Relaxed crystal structures

Sc3Co3Al2Te (P4/nmm), relaxed in PBEsol:
{"group": "P4/nmm", "origin": 2, "cell": {"a": 4.077, "c": 18.039}, "sites": [["Sc", "2c", 0.25, 0.25, 0.0821], ["Sc", "2c", 0.25, 0.25, 0.7376], ["Sc", "2c", 0.25, 0.25, 0.4077], ["Al", "2c", 0.25, 0.25, 0.914], ["Al", "2c", 0.25, 0.25, 0.2443], ["Co", "2a", 0.75, 0.25, 0], ["Co", "4f", 0.75, 0.25, 0.1695], ["Te", "2c", 0.25, 0.25, 0.5728]]}
